Relaxed surfaces of SnCa2S4 (Fd-3m)

Miller indices refer to the conventional cell with roughly a = 11.2 Å. A slab's termination, or an adsorbate's site, needn't be the most stable one. Unless it was free, the lattice is the bulk crystal's, which may come from another functional.

A (100) slab (8 Ca, 16 S and 4 Sn atoms), relaxed in r2SCAN+rVV10 with the first 14 atoms held:
28
Lattice="7.9027 0 0 0 7.9027 0 0 0 24.802" pbc="T T F"
S 3.955 0 10.31
S 7.899 0 10.31
Ca 1.976 1.976 10.307
S 3.955 3.951 10.304
S 7.899 3.951 10.304
Ca 1.976 5.927 10.307
Sn 5.927 0 11.704
S 1.976 1.972 13.104
S 5.927 1.972 13.098
Ca 0 3.951 13.101
Ca 3.951 3.951 13.101
S 1.976 5.931 13.104
S 5.927 5.931 13.098
Sn 1.976 0 14.498
S 5.927 2.157 7.3
S 5.927 5.745 7.3
S 1.976 1.083 7.486
S 1.976 6.819 7.486
Ca 4.343 0 7.651
Ca 7.511 0 7.651
Sn 5.927 3.951 8.864
Ca 5.927 1.855 15.802
Ca 5.927 6.047 15.802
S 4.053 3.951 15.897
S 7.801 3.951 15.897
S 0.096 0 16.027
S 3.855 0 16.027
Sn 1.976 3.951 17.242

A (210) slab (20 Ca, 40 S and 10 Sn atoms), relaxed in r2SCAN+rVV10 with the first 22 atoms held:
70
Lattice="11.1761 0 0 -5.588 12.4952 0 0 0 27.5205" pbc="T T F"
Sn 4.191 6.872 11.885
Ca 0 4.998 12.509
S 2.797 5.002 12.508
S 8.379 4.994 12.511
S -0.003 11.247 12.513
Ca 2.794 11.246 12.509
S 5.591 11.244 12.505
Sn 6.985 3.124 13.134
Ca 0 1.25 13.759
S 2.797 1.246 13.76
S 8.379 1.253 13.758
Ca -2.794 7.497 13.759
S 0.003 7.498 13.763
S 5.585 7.496 13.755
Sn -1.397 11.87 14.384
S -0.003 3.75 15.012
Ca 2.794 3.749 15.008
S 5.591 3.747 15.005
S -2.791 10 15.007
S 2.791 9.992 15.01
Ca 5.588 9.996 15.008
Sn 1.397 8.122 15.633
S 7.228 5.83 7.221
S 2.828 7.505 7.241
Ca 5.581 7.754 7.621
S 8.574 3.606 8.593
S 2.928 3.754 8.611
Ca 5.787 4.018 8.628
S 5.663 10.241 8.64
Sn 2.112 5.933 8.809
Ca 2.881 9.924 8.76
S 0.293 10.122 8.885
Ca 8.362 6.193 9.694
S 2.701 0.06 9.88
S 0.051 6.21 9.942
S 5.501 6.345 9.978
S 2.677 12.432 9.979
Sn 9.354 2.017 10.085
Ca -0.171 12.384 10.063
Sn -4.165 10.664 10.581
S 5.727 2.564 11.119
S -2.86 8.661 11.132
Ca 2.921 2.461 11.195
S 2.764 8.669 11.21
Ca -0.049 8.803 11.161
S 0.133 2.497 11.334
S 5.578 0.028 16.241
Ca 5.606 6.163 16.205
Ca 8.337 0.002 16.324
S -2.824 6.359 16.262
S 5.535 12.439 16.369
S 2.714 6.281 16.512
Sn -1.434 4.498 16.779
S 8.299 2.641 17.133
S 2.917 2.172 17.266
S 5.688 8.564 17.482
Ca -2.677 8.797 17.507
Ca 5.616 2.55 17.589
S 0.146 8.696 17.607
Sn 1.552 0.379 18.141
Ca -0.021 11.237 18.637
S 4.71 4.976 18.725
Sn 3.818 7.399 18.732
Ca 2.005 3.958 19.01
S -0.608 4.804 18.981
S -2.732 11.083 19.022
S 2.542 12.161 19.141
Ca 9.328 2.191 19.567
S 6.658 1.042 19.84
S 0.76 1.566 20.057

A (311) slab (32 Ca, 64 S and 16 Sn atoms), relaxed in r2SCAN+rVV10:
112
Lattice="13.6878 0 0 4.5626 15.1325 0 0 0 28.4989" pbc="T T F"
Ca 8.241 7.807 7.902
S 11.228 12.693 7.942
S 8.081 2.077 7.977
S 3.441 9.253 8.136
S 1.347 1.693 8.15
S 9.301 5.468 8.178
S 10.412 9.176 8.197
S 2.552 5.345 8.596
S 4.884 13.052 8.566
Ca 11.454 6.83 9.128
Ca 11.844 14.973 9.132
Ca 3.596 3.044 9.23
Ca 7.011 14.413 9.202
Ca 4.456 6.915 9.326
Ca 5.584 10.683 9.288
Sn 8.119 3.812 9.525
Sn 15.376 9.877 9.541
Sn 10.317 11.233 9.509
Sn 13.257 2.145 9.576
S 11.374 0.797 9.835
S 14.707 12.079 9.812
S 8.008 11.885 9.94
S 12.617 4.416 10.019
S 5.841 4.575 9.955
S 13.749 8.214 10.02
S 4.782 0.62 10.093
S 6.796 8.27 10.071
Ca 17.058 13.486 10.646
Ca 14.93 5.754 10.829
S 10.279 7.196 11.643
S 2.295 3.32 11.739
S 9.139 3.484 11.734
S 4.359 10.997 11.717
S 11.392 10.96 11.702
S 5.652 14.922 11.651
S 3.386 7.281 11.818
S 12.48 14.825 11.791
Sn 8.02 7.903 12.157
Sn 5.646 0.355 12.323
Ca 10.296 1.071 12.431
Ca 6.751 12.401 12.44
Ca 13.669 12.376 12.426
Ca 4.603 4.805 12.494
Ca 11.429 4.785 12.57
Ca 12.537 8.584 12.56
Sn 1.21 1.687 13.149
Sn 3.396 9.296 13.125
S 15.948 13.778 13.249
S 13.703 6.171 13.32
S 6.872 6.208 13.417
S 7.922 9.98 13.367
S 14.788 9.996 13.425
S 5.684 2.44 13.512
S 12.588 2.386 13.472
S 9.002 13.751 13.464
Ca 10.229 11.349 14.215
Ca 8.021 3.784 14.283
S 9.249 1.381 15.035
S 5.663 12.747 15.027
S 12.567 12.693 14.987
S 3.462 5.137 15.074
S 10.328 5.152 15.132
S 11.378 8.924 15.082
S 2.302 1.355 15.249
S 4.547 8.961 15.179
Sn 14.854 5.836 15.374
Sn 17.04 13.445 15.35
Ca 5.714 6.548 15.938
Ca 6.822 10.347 15.929
Ca 13.647 10.327 16.005
Ca 11.499 2.731 16.058
Ca 4.581 2.757 16.073
Ca 7.955 14.062 16.068
Sn 12.604 14.778 16.175
Sn 10.231 7.229 16.342
S 5.77 0.307 16.708
S 14.864 7.851 16.681
S 12.599 0.21 16.848
S 13.892 4.136 16.781
S 6.859 4.173 16.797
S 9.112 11.649 16.765
S 15.956 11.813 16.76
S 7.971 7.937 16.856
Ca 3.321 9.379 17.669
Ca 1.192 1.646 17.853
S 11.455 6.862 18.428
S 13.468 14.513 18.406
S 4.502 6.919 18.479
S 12.41 10.558 18.543
S 5.634 10.717 18.479
S 10.243 3.248 18.559
S 3.544 3.054 18.687
S 6.877 14.335 18.664
Sn 4.994 12.988 18.923
Sn 7.933 3.899 18.99
Sn 2.875 5.255 18.958
Sn 10.132 11.32 18.974
Ca 12.667 4.45 19.211
Ca 13.794 8.217 19.173
Ca 11.24 0.72 19.296
Ca 14.655 12.089 19.269
Ca 6.407 0.159 19.367
Ca 6.797 8.303 19.371
S 13.367 2.081 19.933
S 15.698 9.788 19.903
S 7.839 5.956 20.302
S 8.949 9.664 20.321
S 16.904 13.439 20.348
S 14.809 5.879 20.363
S 10.17 13.056 20.522
S 7.022 2.439 20.557
Ca 10.01 7.325 20.597

A (310) slab (24 Ca, 48 S and 12 Sn atoms), relaxed in r2SCAN+rVV10:
84
Lattice="11.1761 0 0 0 17.6709 0 0 0 25.6226" pbc="T T F"
S 8.663 12.725 7.1
S 8.757 3.191 7.195
Ca 0.001 12.962 7.784
S 4.973 6.025 8.125
Ca 8.505 15.233 8.191
S 0.151 15.534 8.202
S 5.937 15.35 8.521
Ca 7.527 5.302 8.552
S 10.211 6.384 8.629
S 8.721 7.883 8.955
Sn 9.454 2.118 9.076
S 2.77 8.892 9.089
Sn 7.866 11.46 9.146
Ca 5.541 0.118 9.33
S 2.797 0.233 9.294
Ca 0.125 8.732 9.331
S 8.376 0.057 9.427
S 5.79 2.839 9.999
Sn 4.084 7.079 9.995
S 0.04 11.433 9.998
S 5.459 11.663 10.016
Sn 1.442 16.138 10.146
Ca 2.833 11.36 10.218
S 0.191 2.707 10.331
Ca 3.035 2.79 10.273
S 8.437 13.857 10.768
S 2.678 14.159 10.875
Ca 5.495 14.238 10.863
S 8.369 5.014 11.144
S 2.68 5.396 11.141
Ca 11.102 5.348 11.193
Ca 8.306 7.761 11.75
S 5.552 7.963 11.756
S 11.095 8.037 11.925
Sn 9.877 12.277 11.911
Sn 6.913 3.36 12.04
Ca 8.397 16.558 11.991
S 0.023 16.743 12.025
S 5.592 16.857 11.959
Ca 5.649 10.662 12.614
S 8.463 10.474 12.677
S 8.403 1.609 12.784
S 2.815 10.76 12.838
S 2.875 1.895 12.945
Ca 0.061 1.708 13.009
Sn 1.325 9.01 13.583
S 5.611 13.297 13.597
Ca 2.809 13.482 13.632
Sn 4.289 0.092 13.711
S 5.506 4.333 13.697
S 0.004 13.183 13.664
S 11.14 4.407 13.866
Ca 2.718 4.609 13.873
Ca 5.514 7.021 14.43
S 8.268 6.974 14.482
S 2.781 7.355 14.478
S 8.266 15.882 14.748
Ca 11.083 15.802 14.759
S 2.849 16.184 14.854
Ca 8.623 9.579 15.35
S 5.779 9.663 15.292
Ca 8.422 1.009 15.404
Sn 7.03 13.903 15.476
S 11.047 0.707 15.607
S 5.628 0.937 15.624
Sn 9.672 5.29 15.627
S 0.202 9.531 15.623
S 2.788 12.313 16.195
Ca 5.713 3.637 16.292
S 8.385 12.137 16.329
Ca 11.129 12.252 16.293
Sn 2.278 0.91 16.477
S 8.358 3.477 16.533
Sn 3.866 10.252 16.547
S 3.133 4.486 16.668
S 4.623 5.986 16.993
Ca 1.939 7.068 17.071
S 0.349 14.691 17.101
S 5.739 14.507 17.42
Ca 2.917 14.808 17.432
S 10.561 6.345 17.498
Ca 5.589 17.079 17.838
S 3.169 9.179 18.427
S 3.075 17.315 18.522

A (210) slab (40 Ca, 80 S and 20 Sn atoms), relaxed in r2SCAN+rVV10 with the first 44 atoms held:
140
Lattice="13.6878 0 0 -4.5626 20.4046 0 0 0 27.5231" pbc="T T F"
Sn 9.125 6.632 11.887
Sn 0 16.834 11.887
S 4.558 1.019 12.513
S 11.407 1.017 12.516
Ca 5.703 3.571 12.512
Ca 12.547 3.571 12.512
S 0 6.125 12.508
S 6.849 6.122 12.511
S 2.281 11.219 12.516
S 9.12 11.221 12.513
Ca 3.422 13.773 12.512
Ca 10.266 13.773 12.512
S -2.277 16.325 12.511
S 4.563 16.327 12.508
Sn 2.281 0.51 13.137
Sn 6.844 10.712 13.137
Ca 6.844 0 13.762
S 1.143 2.546 13.76
S 7.987 2.553 13.765
Ca 2.281 5.101 13.762
S 10.263 7.65 13.758
S 3.42 7.656 13.763
Ca -2.281 10.202 13.762
S 5.706 12.749 13.76
S -1.138 12.755 13.765
Ca 6.844 15.303 13.762
S 1.138 17.852 13.758
S 7.982 17.858 13.763
Sn 2.281 9.692 14.386
Sn 6.844 19.895 14.386
S 4.563 4.078 15.015
S 11.402 4.08 15.012
Ca -1.141 6.632 15.011
Ca 5.703 6.632 15.011
S 0.005 9.183 15.01
S 6.844 9.185 15.007
S 2.277 14.282 15.012
S 9.125 14.28 15.015
Ca -3.422 16.834 15.011
Ca 3.422 16.834 15.011
S -2.281 19.388 15.007
S 4.567 19.385 15.01
Sn 9.125 3.571 15.636
Sn 0 13.773 15.636
S 9.971 4.971 7.041
S 9.389 9.774 7.233
S 1.756 4.428 7.408
S 4.307 9.113 7.634
Ca 10.522 7.548 7.814
Ca 2.34 7.07 7.96
Ca 12.674 4.186 8.207
S 5.083 7.275 8.391
Ca 6.982 9.366 8.47
S 7.861 12.058 8.464
S 3.551 1.297 8.624
S -0.594 6.927 8.593
S 3.606 17.099 8.558
Sn -1.528 15.123 8.71
S -3.31 16.816 8.692
S 1.408 12.264 8.827
Ca 2.196 14.805 8.808
S 10.634 1.925 8.86
Sn 9.161 3.808 8.899
Ca -2.035 19.168 9.024
Sn 2.434 3.281 9.397
Ca 10.023 10.782 9.719
S 7.07 3.047 9.792
Ca 3.344 10.764 9.853
S 4.384 13.38 9.911
S 0.249 18.134 9.894
S 6.872 18.339 9.901
Ca 5.751 0.365 10.003
S 9.014 8.035 9.98
S -2.384 13.221 10.042
Sn 6.729 13.388 9.966
Ca 12.485 0.382 10.159
S 0.183 2.775 10.169
S 2.211 8.294 10.351
Sn 4.62 17.796 10.531
Sn -0.059 7.801 10.795
S 10.292 4.627 11.027
S 3.534 4.633 11.093
S -1.377 9.75 11.135
S 5.806 9.905 11.107
Ca 0.01 12.212 11.109
Ca 9.094 17.305 11.114
Ca 4.668 7.333 11.196
S 1.065 14.803 11.286
S -3.39 19.827 11.282
S 3.426 19.846 11.278
Ca 9.154 1.854 11.386
S 7.989 14.837 11.363
Ca -0.028 18.551 16.137
S 5.699 0.559 16.245
S 12.515 0.578 16.241
S 1.136 5.568 16.16
S 8.06 5.601 16.237
Ca 4.457 13.072 16.327
Ca 0.031 3.1 16.409
Ca 9.115 8.193 16.414
S 3.319 10.5 16.416
S 10.503 10.655 16.388
S 5.591 15.771 16.43
S -1.167 15.778 16.496
Sn 9.184 12.604 16.728
Sn 4.505 2.609 16.992
S 6.915 12.11 17.172
S 8.943 17.63 17.354
Ca -3.36 20.023 17.364
S 11.509 7.184 17.481
S 0.112 12.369 17.543
Ca 3.375 20.04 17.52
S 2.253 2.066 17.622
S 8.876 2.27 17.63
Sn 2.396 7.016 17.557
S 4.741 7.025 17.612
Ca 5.781 9.64 17.67
S 2.055 17.358 17.731
Ca -0.898 9.623 17.804
Sn 6.691 17.123 18.126
Ca 11.161 1.237 18.499
Sn -0.036 16.596 18.624
Ca 6.929 5.599 18.715
S 7.717 8.141 18.696
S -1.509 18.479 18.663
S 12.435 3.589 18.831
Sn 10.653 5.281 18.813
S 9.719 13.477 18.93
S 5.574 19.108 18.899
S 5.519 3.306 18.965
S 1.264 8.346 19.059
Ca 2.143 11.039 19.053
S 4.043 13.13 19.132
Ca -3.548 16.219 19.316
Ca 6.785 13.334 19.563
Ca -1.397 12.857 19.709
S 4.818 11.292 19.89
S 7.369 15.977 20.115
S -0.264 10.63 20.29
S -0.846 15.433 20.482

A (110) slab (24 Ca, 48 S and 12 Sn atoms), relaxed in r2SCAN+rVV10:
84
Lattice="11.1761 0 0 0 15.8054 0 0 0 26.8823" pbc="T T F"
S 10.505 1.737 7.287
S 0.577 14.125 7.439
Ca 9.185 14.987 7.637
Ca 1.89 0.868 7.722
S 4.649 1.906 7.699
S 6.48 13.884 7.684
S 3.281 3.171 8.827
S 7.903 12.669 8.796
S 8.484 4.332 9.179
S 2.656 11.532 9.21
S 2.949 7.775 9.382
Sn 9.706 2.314 9.451
S 8.309 8.134 9.467
Ca 5.289 12.129 9.544
Ca 5.562 15.791 9.527
Ca 5.89 3.65 9.553
Sn 1.426 13.531 9.582
S 8.263 0.422 9.85
Ca 5.628 7.932 9.789
S 2.877 15.428 9.898
Sn 2.021 5.639 10.121
Sn 9.329 10.258 10.124
S 0.126 2.1 11.26
Ca 8.483 6.078 11.333
Ca 2.694 9.759 11.322
Ca 2.871 1.932 11.439
S 5.614 5.774 11.419
S 5.585 10.055 11.427
S 11.056 13.672 11.446
Ca 8.31 13.911 11.39
S 0.001 6.082 11.496
S 5.578 1.908 11.581
S 5.579 13.877 11.563
S 0.025 9.807 11.709
Ca 0.012 0.039 13.284
Ca 11.165 4.006 13.302
S 2.769 11.819 13.305
S 8.406 11.864 13.292
S 2.868 3.983 13.391
S 8.314 3.967 13.356
Sn 4.278 5.927 13.441
Sn 7.018 9.902 13.398
Sn 4.077 13.83 13.441
Sn 7.018 1.952 13.484
S 2.868 7.871 13.491
S 8.314 7.887 13.526
S 2.769 0.035 13.577
Ca 11.165 7.848 13.58
Ca 0.012 11.815 13.598
S 8.406 15.795 13.59
S 0.025 2.047 15.174
S 5.578 9.946 15.302
S 5.579 13.783 15.32
S 0.001 5.772 15.386
Ca 2.871 9.922 15.444
S 11.056 13.988 15.436
S 5.585 1.799 15.455
Ca 8.483 5.776 15.55
S 5.614 6.08 15.463
Ca 8.31 13.748 15.493
Ca 2.694 2.095 15.56
S 0.126 9.754 15.623
Sn 9.329 1.596 16.758
Sn 2.021 6.215 16.762
S 8.263 11.432 17.033
S 2.877 12.232 16.984
Ca 5.628 3.922 17.093
Ca 5.89 8.204 17.33
Sn 1.426 14.129 17.3
Ca 5.289 15.53 17.338
S 8.309 3.72 17.415
Sn 9.706 9.54 17.431
Ca 5.562 11.869 17.356
S 2.949 4.079 17.5
S 2.656 0.322 17.673
S 8.484 7.522 17.703
S 3.281 8.683 18.055
S 7.903 14.99 18.086
S 4.649 9.948 19.183
Ca 1.89 10.986 19.16
Ca 9.185 12.672 19.245
S 6.48 13.775 19.199
S 0.577 13.534 19.443
S 10.505 10.117 19.595
